Relaxed structures from a DFT study of the gas-phase insertion NbF5 + SiH2 → Nb(SiH2F)F4

They can include metastable forms and fragments. Learned potentials proposed many of the starting structures.

A free molecule (5 F, 2 H, 1 Nb and 1 Si atoms, singlet), relaxed in ωB97X-D3(BJ):
9
pbc="F F F"
Nb 0.927 0.568 0.577
F -0.371 1.001 1.843
F 1.911 -0.498 1.712
F 1.224 2.306 0.044
F 1.662 -0.184 -0.983
F -2.451 -0.497 0.127
Si -1.042 -0.625 -0.627
H -0.689 -2.063 -0.722
H -1.171 -0.009 -1.971
